Relaxed point defects in CaGa2O4 (P21/c)

Each is one defect in a periodic cell, named by the atoms that it adds and removes. Nearby atoms may have rearranged, and its site needn't be the most stable one. Unless it was free, the lattice is the bulk crystal's, which may come from another functional.

Cu in place of one Ga atom (Ca16CuGa31O64, charge -2), loosely relaxed in r2SCAN:
112
Lattice="7.9671 -8.8066 -0.0108 -7.9671 -8.8066 0.0108 -7.0845 0 -10.54" pbc="T T T"
O -4.897 -13.95 -10.115
O -5.016 -5.126 -10.095
O -3.244 -10.359 -9.977
O -13.397 -8.174 -10.036
O -5.364 -8.147 -10.007
O -11.222 -10.272 -9.934
O -6.092 -11.075 -9.777
O -6.115 -2.203 -9.755
Ga -1.622 -9.705 -9.415
Ga -9.568 -9.643 -9.37
Ga -4.868 -9.755 -9.347
Ca -3.559 -6.738 -9.335
Ga -9.073 -12.705 -9.161
Ga -12.848 -9.763 -9.235
Ca -7.065 -6.919 -9.244
Ca -7.215 -15.785 -9.142
Ga -5.808 -12.738 -9.073
Ga -9.128 -3.933 -9.135
Ga -5.866 -3.887 -9.073
Ca -11.51 -6.74 -8.978
O -7.466 -13.499 -8.707
O -7.501 -4.65 -8.632
O -1.532 -8.064 -8.538
O -9.463 -8.038 -8.441
O -9.098 -11.059 -8.272
O -1.152 -11.077 -8.272
O -2.309 -4.988 -8.297
O -2.339 -13.776 -8.161
O -4.363 -9.455 -7.552
O -5.458 -15.465 -7.503
O -12.33 -9.354 -7.504
O -5.418 -6.639 -7.531
O -5.161 -3.601 -7.356
O -5.147 -12.47 -7.348
O 0.804 -9.037 -7.216
O -7.104 -9.04 -7.102
Ca -3.124 -11.2 -6.842
Ga -0.883 -8.365 -6.804
Ca -3.092 -2.334 -6.806
Ga -8.759 -8.327 -6.73
Ga -5.463 -8.292 -6.666
Ca 0.546 -11.363 -6.648
Ca -7.373 -11.343 -6.614
Ga 2.396 -8.301 -6.604
Ga -1.796 -5.374 -6.563
Ga -1.825 -14.199 -6.425
Ga -5.051 -14.06 -6.367
Ga -5.035 -5.22 -6.431
O -0.622 -6.696 -6.098
O -8.589 -6.685 -5.94
O -1.201 -3.78 -5.789
O -1.207 -12.599 -5.699
O -9.615 -9.599 -5.715
O -1.74 -9.58 -5.733
O -3.394 -5.699 -5.728
O -3.442 -14.591 -5.634
O -6.096 -13.7 -4.894
O -5.309 -8.027 -4.844
O 2.489 -8.006 -4.806
O -5.96 -4.974 -4.836
O -3.732 -11.733 -4.701
O -3.671 -2.878 -4.671
O 1.495 -10.893 -4.642
O -6.515 -10.89 -4.512
Ga -2.122 -12.405 -4.089
Ga -2.043 -3.589 -4.14
Ga -5.368 -12.236 -4.017
Ca 0.311 -6.351 -3.975
Ga -5.331 -3.391 -4.038
Ga -9.468 -9.373 -3.899
Ga -1.596 -9.355 -3.914
Ga -6.212 -9.233 -3.802
Ca -7.674 -6.238 -3.845
Ga 1.717 -9.292 -3.702
Ca -3.982 -6.393 -3.66
Ca -4.037 -15.354 -3.414
O 0.001 -8.615 -3.407
O -7.883 -8.545 -3.4
O -1.912 -14.001 -3.165
O -1.856 -5.182 -3.199
O -1.643 -10.985 -2.999
O 5.267 -8.369 -2.989
O -2.746 -8.238 -2.982
O -1.519 -2.211 -3.017
O 1.866 -6.446 -2.379
O -4.713 -4.003 -2.383
O -4.828 -12.635 -2.291
O -5.932 -6.59 -2.254
O 2.293 -10.002 -2.086
O -5.573 -9.57 -2.061
O 0.409 -12.973 -1.881
O 0.371 -4.013 -1.679
Ca 4.397 -10.863 -1.612
Ca -3.548 -10.898 -1.525
Cu 2.25 -8.109 -1.474
Ga -1.253 -4.835 -1.453
Ga -1.248 -13.732 -1.436
Ga 2.017 -13.734 -1.388
Ca 0.128 -10.678 -1.369
Ga 1.958 -4.945 -1.382
Ca 0.152 -1.777 -1.382
Ga -2.181 -7.829 -1.259
Ga 5.755 -7.787 -1.269
Ga -5.455 -7.97 -1.129
O 4.251 -6.856 -0.913
O -0.847 -15.405 -0.787
O -1.034 -6.513 -0.727
O -1.643 -9.425 -0.464
O 6.307 -9.407 -0.492
O -3.817 -7.359 -0.543
O -2.116 -12.462 -0.432
O -2.256 -3.709 -0.396

Cu in place of one Ga atom (Ca16CuGa31O64), loosely relaxed in r2SCAN:
112
Lattice="7.9671 -8.8066 -0.0108 -7.9671 -8.8066 0.0108 -7.0845 0 -10.54" pbc="T T T"
O -4.866 -5.083 -10.177
O -4.886 -13.967 -10.091
O -11.252 -10.24 -10.104
O -3.287 -10.173 -10.061
O -13.43 -8.198 -10.104
O -5.462 -8.181 -10.075
O -6.126 -2.242 -9.79
O -6.094 -11.055 -9.728
Ga -9.618 -9.667 -9.455
Ga -1.643 -9.679 -9.379
Ga -12.853 -9.79 -9.316
Ga -4.886 -9.764 -9.268
Ga -9.1 -12.717 -9.196
Ca -7.253 -6.979 -9.172
Ca -7.197 -15.766 -9.138
Ga -5.803 -12.748 -9.08
Ca -3.548 -6.714 -9.065
Ga -9.135 -3.933 -9.128
Ga -5.837 -3.93 -9.124
Ca -11.52 -6.773 -9.023
O -7.476 -13.464 -8.689
O -7.488 -4.674 -8.717
O -9.501 -8.061 -8.509
O -1.493 -8.048 -8.489
O -9.174 -11.061 -8.328
O -2.296 -4.981 -8.261
O -2.296 -13.867 -8.208
O -1.268 -11.092 -8.249
O -12.303 -9.341 -7.6
O -5.482 -6.617 -7.571
O -5.426 -15.425 -7.463
O -4.356 -9.342 -7.545
O -5.17 -3.619 -7.39
O -5.177 -12.422 -7.348
O -7.167 -8.983 -7.195
O 0.84 -9.036 -7.155
Ca -7.403 -11.354 -6.756
Ga -8.856 -8.34 -6.778
Ga -0.835 -8.328 -6.755
Ca -3.117 -2.351 -6.835
Ca 0.522 -11.332 -6.658
Ga -5.552 -8.252 -6.66
Ca -3.216 -11.098 -6.611
Ga 2.46 -8.298 -6.644
Ga -1.771 -5.362 -6.529
Ga -1.881 -14.131 -6.433
Ga -5.039 -5.217 -6.445
Ga -5.186 -13.983 -6.331
O -0.576 -6.661 -6.043
O -8.741 -6.702 -5.948
O -3.403 -5.793 -5.793
O -1.208 -3.756 -5.774
O -1.294 -12.506 -5.725
O -9.689 -9.59 -5.727
O -1.708 -9.552 -5.709
O -3.51 -14.192 -5.551
O -6.116 -10.905 -4.937
O -6.193 -13.679 -4.784
O -5.427 -7.97 -4.849
O 2.669 -8.041 -4.843
O -5.975 -5.008 -4.85
O -3.714 -2.944 -4.715
O 1.478 -10.917 -4.583
O -3.633 -11.327 -4.165
Cu -5.214 -12.243 -4.068
Ga -2.077 -3.582 -4.143
Ga -2.027 -12.383 -4.027
Ga -5.352 -3.445 -4.044
Ga -9.507 -9.371 -3.917
Ga -6.123 -9.386 -3.887
Ga -1.519 -9.363 -3.892
Ca -7.604 -6.435 -3.939
Ca 0.221 -6.272 -3.876
Ga 1.732 -9.261 -3.827
Ca -3.976 -6.453 -3.689
Ca -3.973 -15.228 -3.563
O -7.825 -8.76 -3.455
O 0.075 -8.544 -3.455
O -1.784 -14.014 -3.193
O -1.902 -5.168 -3.185
O -1.394 -10.988 -2.979
O -2.705 -8.262 -3.005
O 5.343 -8.22 -3.008
O -1.598 -2.196 -3.012
O -4.587 -13.045 -2.51
O -5.956 -6.608 -2.262
O 1.927 -6.639 -2.28
O -4.775 -3.928 -2.341
O -5.561 -9.657 -2.12
O 2.388 -9.609 -2.101
O 0.421 -4.087 -1.805
O 0.441 -12.92 -1.703
Ca -3.524 -10.97 -1.692
Ca 4.422 -10.925 -1.576
Ga 2.01 -4.965 -1.461
Ga 2.029 -13.777 -1.367
Ga -1.201 -13.709 -1.441
Ga -1.244 -4.847 -1.449
Ca 0.13 -1.801 -1.391
Ca 0.195 -10.644 -1.337
Ga -2.185 -7.84 -1.273
Ga -5.448 -8.035 -1.187
Ga 2.484 -8.003 -1.166
Ga 5.778 -7.853 -1.242
O -0.997 -6.536 -0.767
O -0.983 -15.381 -0.708
O 4.122 -7.282 -0.677
O -3.831 -7.341 -0.617
O -2.204 -12.52 -0.462
O 6.317 -9.455 -0.468
O -1.596 -9.421 -0.491
O -2.218 -3.697 -0.403

Cu in place of one Ga atom (Ca16CuGa31O64, charge +2), loosely relaxed in r2SCAN:
112
Lattice="7.9671 -8.8066 -0.0108 -7.9671 -8.8066 0.0108 -7.0845 0 -10.54" pbc="T T T"
O -3.42 -9.337 -10.315
O -5.227 -7.3 -10.259
O -4.884 -14.007 -10.13
O -13.455 -8.155 -10.067
O -4.603 -4.929 -10.057
O -11.233 -10.318 -9.963
O -5.79 -11.143 -9.918
O -6.095 -8.413 -9.929
O -6.103 -2.215 -9.754
Ga -1.645 -9.411 -9.521
Ga -9.582 -9.688 -9.417
Ga -12.848 -9.738 -9.303
Ga -9.03 -12.684 -9.18
Ga -4.912 -9.744 -9.21
Ga -9.068 -3.792 -9.242
Ca -7.184 -15.692 -9.13
Ga -5.723 -12.775 -9.076
Ga -5.699 -3.86 -9.064
Ca -11.496 -6.782 -8.988
Ca -7.548 -6.709 -8.951
Ca -3.53 -6.668 -8.705
O -7.406 -13.402 -8.65
O -7.426 -4.416 -8.627
O -1.529 -10.939 -8.499
O -9.472 -8.09 -8.475
O -1.469 -7.908 -8.477
O -10.046 -5.102 -8.39
O -9.061 -11.047 -8.281
O -2.211 -4.92 -8.21
O -12.305 -9.331 -7.573
O -4.328 -9.227 -7.56
O -5.469 -15.411 -7.546
O -5.611 -6.605 -7.51
O -5.062 -12.411 -7.357
O -5.09 -3.605 -7.315
O 0.829 -9.039 -7.232
O -7.145 -9.171 -7.069
Ca -3.084 -2.352 -6.883
Ga -8.8 -8.396 -6.769
Ca 0.594 -11.329 -6.75
Ca -3.117 -11.044 -6.723
Ga -0.798 -8.306 -6.748
Ga 2.435 -8.265 -6.699
Ga -1.714 -14.174 -6.601
Ca -7.37 -11.45 -6.624
Ga -5.628 -8.248 -6.614
Ga -1.706 -5.384 -6.489
Ga -4.986 -14.031 -6.419
Ga -5.012 -5.216 -6.418
O -8.458 -6.684 -6.152
O -0.515 -6.673 -5.974
O -3.383 -6.007 -5.974
O -3.327 -14.649 -5.877
O -1.199 -12.558 -5.835
O -9.743 -9.541 -5.712
O -1.665 -9.538 -5.709
O -1.164 -3.799 -5.712
O 2.55 -7.985 -4.89
O -5.885 -13.819 -4.815
O -5.613 -7.995 -4.785
O -5.811 -5.006 -4.777
O -3.692 -11.751 -4.661
O -3.649 -2.94 -4.724
O 1.487 -10.937 -4.631
O -6.563 -10.946 -4.446
Ga -2.025 -12.403 -4.162
Ga -2.05 -3.619 -4.106
Ga -5.33 -12.25 -3.986
Ca -7.53 -6.255 -4.033
Ga -5.286 -3.388 -4.017
Ga -9.618 -9.418 -3.935
Ga -1.515 -9.353 -3.885
Ga 1.732 -9.277 -3.884
Ca 0.42 -6.326 -3.877
Ca -3.895 -15.321 -3.768
Ca -3.966 -6.519 -3.755
Ga -6.358 -9.285 -3.705
O -1.828 -14.037 -3.266
O 0.093 -8.607 -3.333
O -8.083 -8.525 -3.173
O -1.936 -5.24 -3.214
O -1.548 -11.019 -3.036
O -2.716 -8.28 -2.992
O -1.555 -2.206 -3.014
O 5.223 -8.326 -2.89
O -4.77 -12.759 -2.3
O 2.554 -9.635 -2.262
O -5.937 -6.575 -2.276
O -4.755 -3.809 -2.283
O 2.339 -6.732 -2.184
O -5.66 -9.606 -2.027
O 0.441 -12.947 -1.887
O 0.464 -4.416 -1.878
Ga -1.385 -16.827 -1.659
Ca 4.482 -10.81 -1.615
Ga -1.213 -13.671 -1.527
Ca -3.532 -10.945 -1.544
Ga -1.275 -4.975 -1.489
Ga 2.041 -13.726 -1.396
Ca 0.157 -10.662 -1.416
Ga 2.108 -5.063 -1.307
Ca 0.148 -2.14 -1.333
Ga -2.212 -7.9 -1.241
Cu 2.567 -8.214 -1.115
Ga -5.482 -7.971 -1.142
O -1.057 -15.336 -0.725
O -3.839 -7.414 -0.554
O -1.099 -6.571 -0.639
O -2.114 -12.5 -0.453
O -1.663 -9.522 -0.521
O 6.455 -9.453 -0.521
O -2.014 -3.582 -0.524

Cu in place of one Ga atom (Ca16CuGa31O64, charge +4), loosely relaxed in r2SCAN:
112
Lattice="7.9671 -8.8066 -0.0108 -7.9671 -8.8066 0.0108 -7.0845 0 -10.54" pbc="T T T"
O -4.809 -13.94 -10.171
O -5.541 -8.212 -10.059
O -5.124 -5.175 -10.143
O -13.537 -8.112 -9.962
O -3.333 -10.367 -9.87
O -11.226 -10.444 -9.782
O -6.164 -11.12 -9.719
O -6.159 -2.166 -9.639
Ga -9.576 -9.596 -9.374
Ga -4.975 -9.791 -9.261
Ga -12.852 -9.705 -9.332
Ga -1.739 -9.63 -9.313
Ga -8.953 -12.594 -9.225
Ca -7.218 -6.831 -9.164
Ga -9.082 -3.793 -9.169
Ga -5.772 -12.81 -9.121
Ca -3.631 -6.582 -9.107
Ga -5.855 -3.891 -9.086
Ca -7.509 -15.794 -9.039
Ca -11.449 -6.686 -8.965
O -7.441 -13.519 -8.658
O -9.402 -7.983 -8.471
O -7.507 -4.547 -8.536
O -1.765 -7.984 -8.447
O -8.979 -10.977 -8.286
O -2.278 -4.753 -8.295
O -2.317 -13.641 -8.241
O -1.086 -10.964 -8.223
O -11.969 -9.212 -7.712
O -4.515 -9.474 -7.493
O -5.505 -6.724 -7.538
O -5.096 -12.543 -7.399
O -5.066 -3.746 -7.408
O -5.709 -15.634 -7.271
Ca -3.043 -2.563 -7.135
Ca -3.102 -11.182 -6.905
O -7.254 -9.135 -6.836
Ca 0.615 -11.659 -6.686
Ca -7.193 -11.391 -6.74
Ga -8.857 -8.297 -6.715
Ga -1.55 -5.243 -6.658
Ga -1.734 -14.205 -6.574
Ga -5.613 -8.322 -6.565
O 2.26 -7.959 -6.632
Ga -1.969 -7.875 -6.596
Ga -4.874 -5.353 -6.483
O -0.524 -6.727 -6.287
Cu -4.009 -17.324 -6.067
O -3.372 -15.035 -6.071
Ga -4.722 -13.797 -6.145
O -8.48 -6.635 -6.054
O -3.148 -6.276 -6.147
O -0.987 -3.75 -5.761
O -1.197 -12.624 -5.734
O -2.098 -9.424 -5.689
O -10.211 -9.213 -5.696
O -3.588 -3.416 -5.067
O -3.798 -12.379 -4.937
O -5.773 -5.13 -4.884
O -5.924 -13.945 -4.758
O 1.682 -10.959 -4.754
O -5.348 -8.079 -4.762
O -6.417 -10.953 -4.542
O 3.06 -8.208 -4.511
Ga -1.974 -3.57 -4.187
Ga -5.192 -3.505 -4.161
Ga -2.09 -12.45 -4.13
Ca 0.216 -6.343 -4.036
Ga -5.434 -12.32 -3.929
Ga -1.608 -9.312 -3.923
Ga -9.647 -9.248 -3.883
Ca -7.593 -6.27 -3.949
Ga 1.745 -9.394 -3.817
Ga -6.298 -9.297 -3.758
Ca -3.962 -6.452 -3.755
O 0.092 -8.635 -3.704
O -7.989 -8.553 -3.572
Ca -4.007 -15.098 -3.447
O -1.868 -5.175 -3.258
O -1.889 -14.024 -3.183
O -1.813 -10.965 -3.092
O -1.775 -2.104 -3.088
O -2.623 -8.106 -2.981
O 5.21 -8.145 -2.935
O -4.712 -3.867 -2.411
O -4.758 -12.772 -2.273
O -5.887 -6.563 -2.267
O 1.819 -6.596 -2.286
O -5.762 -9.587 -1.973
O 2.261 -9.639 -2.043
O 0.438 -12.974 -1.931
O 0.364 -4.041 -1.908
Ga -1.2 -13.703 -1.477
Ca 4.343 -10.887 -1.475
Ga -1.275 -4.833 -1.516
Ga 2.059 -13.699 -1.439
Ca -3.604 -10.892 -1.447
Ga 1.876 -4.95 -1.412
Ca 0 -10.76 -1.288
Ca -0.043 -1.855 -1.267
Ga 2.329 -7.987 -1.176
Ga -2.248 -7.804 -1.206
Ga 5.646 -7.779 -1.174
Ga -5.585 -7.941 -1.097
O 3.966 -7.235 -0.683
O -1.145 -6.448 -0.665
O -1.128 -15.311 -0.615
O -1.985 -12.352 -0.491
O -1.706 -9.439 -0.5
O 6.214 -9.354 -0.388
O -3.901 -7.611 -0.418
O -2.047 -3.53 -0.444

Cu in place of one Ga atom (Ca16CuGa31O64, charge -1, atomic moments summing to 1 μB), loosely relaxed in r2SCAN:
112
Lattice="7.9671 -8.8066 -0.0108 -7.9671 -8.8066 0.0108 -7.0845 0 -10.54" pbc="T T T"
O -4.889 -13.965 -10.088
O -11.241 -10.245 -10.116
O -13.436 -8.197 -10.104
O -4.913 -5.137 -10.11
O -3.288 -10.214 -10.016
O -5.483 -8.199 -10.048
O -6.109 -2.249 -9.784
O -6.086 -11.073 -9.707
Ga -9.616 -9.662 -9.451
Ga -1.65 -9.654 -9.374
Ga -12.84 -9.786 -9.326
Ga -9.07 -12.696 -9.183
Ga -4.891 -9.771 -9.241
Ca -7.252 -6.964 -9.152
Ca -7.197 -15.762 -9.135
Ga -9.115 -3.898 -9.136
Ga -5.833 -3.928 -9.09
Ga -5.784 -12.757 -9.044
Ca -11.512 -6.764 -9.004
Ca -3.56 -6.722 -8.999
O -7.463 -13.461 -8.655
O -7.487 -4.649 -8.676
O -9.516 -8.06 -8.492
O -1.5 -8.033 -8.47
O -1.235 -11.062 -8.252
O -9.17 -11.045 -8.306
O -2.282 -4.961 -8.265
O -2.274 -13.843 -8.241
O -12.297 -9.348 -7.605
O -5.433 -15.442 -7.51
O -4.358 -9.336 -7.52
O -5.503 -6.62 -7.537
O -5.158 -3.612 -7.361
O -5.142 -12.438 -7.321
O -7.164 -8.998 -7.224
O 0.85 -9.021 -7.175
Ga -8.839 -8.341 -6.773
Ca -3.104 -2.33 -6.822
Ca -7.375 -11.356 -6.717
Ca 0.525 -11.311 -6.654
Ga -0.819 -8.32 -6.747
Ca -3.186 -11.102 -6.609
Ga -5.572 -8.261 -6.635
Ga 2.471 -8.291 -6.648
Ga -1.812 -14.15 -6.475
Ga -1.764 -5.353 -6.529
Ga -5.037 -5.216 -6.428
Ga -5.128 -14.029 -6.337
O -8.615 -6.685 -6.004
O -0.58 -6.654 -6.037
O -3.396 -5.827 -5.819
O -1.205 -3.751 -5.768
O -3.436 -14.405 -5.667
O -1.233 -12.541 -5.739
O -1.655 -9.565 -5.706
O -9.708 -9.543 -5.699
O -6.063 -13.867 -4.781
O -6.376 -10.887 -4.801
O 2.679 -8.08 -4.845
O -5.462 -7.966 -4.828
O -5.932 -5.007 -4.815
O -3.7 -2.951 -4.715
O 1.482 -10.92 -4.571
O -3.582 -11.378 -4.335
Ga -2.016 -12.349 -4.058
Ga -2.053 -3.553 -4.129
Cu -5.28 -12.234 -4.015
Ga -5.335 -3.43 -4.025
Ga -6.228 -9.355 -3.865
Ga -1.523 -9.376 -3.882
Ga -9.537 -9.306 -3.888
Ca -7.611 -6.366 -3.925
Ca 0.264 -6.26 -3.885
Ga 1.726 -9.261 -3.812
Ca -3.975 -6.465 -3.705
Ca -4.044 -15.134 -3.597
O 0.07 -8.532 -3.459
O -7.892 -8.639 -3.38
O -1.796 -13.986 -3.204
O -1.895 -5.148 -3.183
O -1.377 -10.985 -2.955
O -2.705 -8.261 -2.995
O 5.26 -8.192 -2.983
O -1.608 -2.152 -3.007
O -4.582 -12.988 -2.357
O -5.933 -6.582 -2.258
O -4.764 -3.887 -2.314
O 1.925 -6.631 -2.234
O -5.597 -9.626 -2.111
O 2.367 -9.607 -2.077
O 0.451 -12.929 -1.751
O 0.43 -4.088 -1.773
Ca -3.558 -10.983 -1.742
Ca 4.423 -10.884 -1.559
Ga -1.209 -13.679 -1.459
Ga 2.039 -13.756 -1.362
Ga 2.034 -4.951 -1.402
Ga -1.235 -4.838 -1.446
Ca 0.125 -1.804 -1.383
Ca 0.176 -10.659 -1.304
Ga -2.186 -7.835 -1.262
Ga -5.453 -8.018 -1.185
Ga 5.75 -7.821 -1.235
Ga 2.468 -8.001 -1.136
O -1.021 -15.342 -0.694
O -1.022 -6.516 -0.738
O -3.832 -7.348 -0.598
O 4.104 -7.336 -0.576
O -1.562 -9.384 -0.457
O 6.313 -9.424 -0.46
O -2.123 -12.446 -0.447
O -2.185 -3.654 -0.41

Cu in place of one Ga atom (Ca16CuGa31O64, charge +1, atomic moments summing to 0.9 μB), relaxed in r2SCAN:
112
Lattice="7.9671 -8.8066 -0.0108 -7.9671 -8.8066 0.0108 -7.0845 0 -10.54" pbc="T T T"
O -3.3 -9.594 -10.417
O -4.991 -14.011 -10.083
O -13.444 -8.184 -10.053
O -5.401 -8.062 -10.084
O -11.225 -10.277 -9.979
O -5.05 -5.211 -10.038
O -5.899 -11.109 -9.877
O -6.086 -2.264 -9.799
Ga -1.602 -9.515 -9.476
Ga -4.896 -9.702 -9.362
Ga -9.593 -9.631 -9.383
Ga -12.855 -9.772 -9.294
Ca -7.172 -15.683 -9.164
Ga -9.086 -12.655 -9.169
Ca -7.215 -6.826 -9.17
Ga -9.13 -3.86 -9.204
Ga -5.796 -12.741 -9.029
Ca -11.529 -6.781 -8.951
Ca -3.549 -6.707 -8.986
Ga -5.835 -3.898 -9.032
O -7.478 -13.401 -8.639
O -7.525 -4.539 -8.583
O -9.438 -8.022 -8.46
O -1.457 -7.964 -8.487
O -1.449 -10.994 -8.418
O -2.309 -13.775 -8.295
O -9.124 -11.025 -8.262
O -2.304 -4.929 -8.272
O -4.31 -9.355 -7.658
O -12.333 -9.348 -7.563
O -5.52 -15.458 -7.494
O -5.482 -6.652 -7.522
O -5.171 -12.442 -7.291
O -5.163 -3.612 -7.311
O -7.1 -9.085 -7.149
O 0.8 -9.099 -7.116
Ca -3.111 -2.307 -6.799
Ca -3.157 -11.138 -6.742
Ga -8.754 -8.327 -6.747
Ga -5.5 -8.31 -6.66
Ga -0.84 -8.322 -6.743
Ga -1.76 -14.182 -6.564
Ca -7.431 -11.352 -6.606
Ca 0.531 -11.357 -6.626
Ga 2.408 -8.312 -6.637
Ga -1.767 -5.366 -6.552
Ga -5.038 -14.067 -6.377
Ga -5.035 -5.235 -6.41
O -0.579 -6.655 -6.022
O -8.51 -6.648 -6.035
O -3.377 -14.663 -5.83
O -1.251 -12.564 -5.778
O -3.39 -5.808 -5.807
O -1.213 -3.779 -5.757
O -9.647 -9.554 -5.709
O -1.768 -9.533 -5.723
O -5.32 -8.135 -4.85
O 2.602 -8.086 -4.829
O -5.907 -5.01 -4.791
O -5.882 -13.907 -4.725
O -3.75 -11.761 -4.625
O -3.704 -2.858 -4.618
O -6.557 -10.998 -4.451
O 1.419 -10.935 -4.498
Ga -2.09 -12.402 -4.125
Ga -2.076 -3.597 -4.138
Ga -5.349 -3.425 -3.989
Ga -5.369 -12.301 -3.929
Ga -9.488 -9.367 -3.899
Ga -1.596 -9.341 -3.905
Ca 0.271 -6.27 -3.895
Ca -7.65 -6.241 -3.885
Ga -6.264 -9.304 -3.791
Ga 1.653 -9.248 -3.778
Ca -3.944 -15.339 -3.723
Ca -3.992 -6.512 -3.717
O -0.007 -8.518 -3.454
O -7.917 -8.522 -3.437
O -1.923 -14.017 -3.211
O -1.965 -5.203 -3.211
O -1.595 -10.994 -3.027
O -1.507 -2.214 -3.034
O 5.204 -8.382 -2.927
O -2.773 -8.3 -2.942
O -5.922 -6.584 -2.259
O -4.801 -3.851 -2.258
O -4.791 -12.777 -2.221
O -5.635 -9.614 -2.052
O 2.22 -6.842 -2.146
O 2.257 -9.632 -2.044
O 0.457 -4.388 -1.971
O 0.406 -12.979 -1.926
Ca 4.489 -10.878 -1.729
Ca -3.56 -10.898 -1.562
Ga -1.26 -13.653 -1.495
Ga -1.268 -4.912 -1.503
Ga 1.989 -13.752 -1.36
Ca 0.102 -10.707 -1.394
Ca 0.169 -1.986 -1.393
Ga 5.877 -7.811 -1.294
Ga 2.051 -5.121 -1.322
Ga -2.223 -7.865 -1.223
Cu 2.946 -8.189 -1.104
Ga -5.487 -7.992 -1.139
O -0.946 -15.309 -0.764
O -1.072 -6.538 -0.702
O 4.272 -7.026 -0.62
O -1.604 -9.439 -0.451
O 6.436 -9.395 -0.506
O -3.851 -7.399 -0.517
O -2.062 -3.593 -0.487
O -2.105 -12.419 -0.445

Cu in place of one Ga atom (Ca16CuGa31O64, charge +3, atomic moments summing to 0.9 μB), loosely relaxed in r2SCAN:
112
Lattice="7.9671 -8.8066 -0.0108 -7.9671 -8.8066 0.0108 -7.0845 0 -10.54" pbc="T T T"
O -4.815 -13.782 -10.174
O -5.108 -5.22 -10.192
O -5.416 -8.166 -10.058
O -13.491 -8.119 -9.959
O -6.153 -2.345 -9.975
O -3.271 -10.414 -9.779
O -6.145 -10.997 -9.746
O -11.344 -10.303 -9.504
Ga -13.088 -9.792 -9.353
Ga -1.65 -9.638 -9.326
Ga -9.632 -9.549 -9.326
Ga -8.985 -12.574 -9.175
Ga -4.901 -9.744 -9.221
Ca -3.561 -6.591 -9.162
Ga -5.786 -12.678 -9.093
Ca -7.145 -6.904 -9.124
Ca -11.432 -6.503 -9.126
Ga -5.873 -3.957 -9.127
Ga -9.072 -3.821 -9.106
Ca -7.287 -15.712 -8.789
O -7.435 -13.404 -8.598
O -1.67 -7.988 -8.473
O -7.507 -4.625 -8.539
O -9.57 -7.946 -8.416
O -9.025 -10.943 -8.27
O -0.987 -10.969 -8.227
O -2.294 -4.74 -8.24
O -2.36 -13.58 -8.093
O -5.238 -15.167 -7.565
O -5.395 -6.613 -7.556
O -4.35 -9.312 -7.491
O -5.062 -3.711 -7.473
O -5.125 -12.276 -7.384
O -5.43 -1.033 -7.412
O -7.147 -8.97 -7.166
Ca -3.113 -2.413 -7.063
Ca -3.055 -11.144 -6.921
O 1.913 -8.666 -6.929
Ca 0.7 -11.614 -6.653
Ca -7.283 -11.266 -6.697
Ga -8.832 -8.355 -6.739
Ga -5.543 -8.219 -6.609
Ga -1.899 -7.89 -6.625
Ga -1.519 -5.25 -6.634
Ga -1.758 -14.237 -6.469
Ga -4.748 -5.263 -6.46
O -0.436 -6.725 -6.351
Cu -4.759 -16.34 -6.265
Ga -4.828 -13.721 -6.3
O -3.069 -6.325 -6.092
O -8.558 -6.717 -5.973
O -3.45 -14.999 -5.796
O -9.845 -9.55 -5.771
O -1.126 -12.677 -5.663
O -1.992 -9.438 -5.703
O -0.927 -3.824 -5.664
O -3.628 -3.621 -5.139
O -3.744 -12.328 -4.966
O -5.805 -5.161 -4.915
O -5.932 -13.899 -4.811
O -5.429 -8.02 -4.781
O 1.648 -11.012 -4.65
O -6.384 -10.931 -4.555
O 3.085 -8.243 -4.606
Ga -2.024 -3.646 -4.176
Ga -2.07 -12.445 -4.09
Ga -5.223 -3.563 -4.147
Ga -5.372 -12.314 -3.988
Ga -9.61 -9.33 -3.96
Ca 0.219 -6.296 -4.039
Ga -1.564 -9.325 -3.927
Ca -7.595 -6.361 -3.938
Ga 1.793 -9.381 -3.848
Ga -6.232 -9.302 -3.744
O 0.127 -8.626 -3.674
Ca -3.979 -6.463 -3.717
Ca -3.973 -15.132 -3.417
O -7.953 -8.714 -3.381
O -1.928 -5.232 -3.21
O -1.892 -14.011 -3.115
O -1.815 -10.951 -3.051
O -1.896 -2.165 -3.098
O -2.608 -16.919 -3.001
O -2.598 -8.12 -3.011
O -4.704 -3.918 -2.419
O -4.792 -12.736 -2.288
O 1.844 -6.596 -2.321
O -5.969 -6.558 -2.242
O 2.311 -9.628 -2.06
O -5.628 -9.587 -1.982
O 0.306 -4.1 -1.978
O 0.404 -12.919 -1.864
Ga -1.299 -4.897 -1.473
Ga 1.849 -4.945 -1.451
Ca -0.043 -1.856 -1.482
Ga -1.201 -13.726 -1.403
Ga 2.016 -13.681 -1.438
Ca -3.641 -10.924 -1.354
Ca 4.33 -10.95 -1.415
Ca -0.001 -10.708 -1.297
Ga 2.392 -7.975 -1.207
Ga -2.234 -7.814 -1.239
Ga 5.755 -7.808 -1.21
Ga -5.576 -7.944 -1.099
O 4.053 -7.235 -0.776
O -1.064 -6.529 -0.659
O -3.891 -7.433 -0.556
O -1.068 -15.337 -0.532
O -1.81 -9.461 -0.471
O 6.201 -9.446 -0.466
O -2.057 -12.389 -0.44
O -2.158 -3.681 -0.385
